LaWO4 (Cmmm)

This crystal was built from ScWO4 (Cmmm; itself a constructed crystal) by replacing Sc by La.

How was it computed?
We optimised the atoms and lattice with plane-wave PBEsol in our DFT code, keeping the symmetry. For comparison we relaxed it with the machine-learned potential MACE-MPA-0.

Computing times, on virtual CPUs of a shared AMD EPYC server
Method | k-points | One run
PBEsol (our DFT code) | 7×7×12 | 19 s on 1 CPU
r2SCAN (our DFT code) | 7×7×12 | 24 s on 1 CPU
TM (VASP) | 7×7×12 | not given
HSE06 (our DFT code) | 7×7×11 | 2.9 min on 4 CPUs
RPA@r2SCAN (VASP) | n/a | not given
MACE-MPA-0 | n/a | under 1 s on 1 CPU
One run is the wall time to compute the 6-atom cell from scratch, at fixed geometry with those k-points, plus any analysis of its bands, orbitals and charges, which differs between methods. The RPA's time for a cell covers about twenty starts of its program, on the primitive cell and several k-meshes, which count as one run.

A machine-learned potential finds that this structure, once disturbed, distorts and gains at least 13 meV per atom. The density of states is a broadened average over interpolated bands, and can be 20% or more from the value at the Fermi level itself.

Where are the atoms?
Orthorhombic, Cmmm (No. 65), with a = 7.143 Å, b = 7.147 Å, c = 3.346 Å
O 4h (0.237, 0, 1/2), 4i (0, 0.333, 0)
La 2a (0, 0, 0)
W 2c (0, 1/2, 1/2)

What does the calculation predict?
Property | PBEsol | MACE-MPA-0
Formation energy (eV/atom) | −2.537 | n/a
Volume per atom (Å³) | 14.24 | 15.04
Bulk modulus (GPa) | 173 | 148
Density of states at E_F (states/eV per atom) | 0.38 | n/a
Shear modulus (GPa) | 50 | 49
Debye temperature from elasticity (K) | 356 | 356
Highest phonon at Γ (cm⁻¹) | 784 | 781

It has no band gap in PBEsol, and the states at the Fermi level are mainly W d. It has none in HSE06 either.

What is known of its stability?
At 0 K, PBEsol finds it unstable, with imaginary vibration at the zone centre (down to 68i cm⁻¹). The RPA's numerical error is about 5 meV per atom in a crystal with a clear gap and 15 in one without, or at times three times that, so it doesn't resolve smaller differences. In RPA@r2SCAN (VASP), at the PBEsol geometry and so with some strain energy, this crystal's formation energy from the elements is −2.566 eV/atom.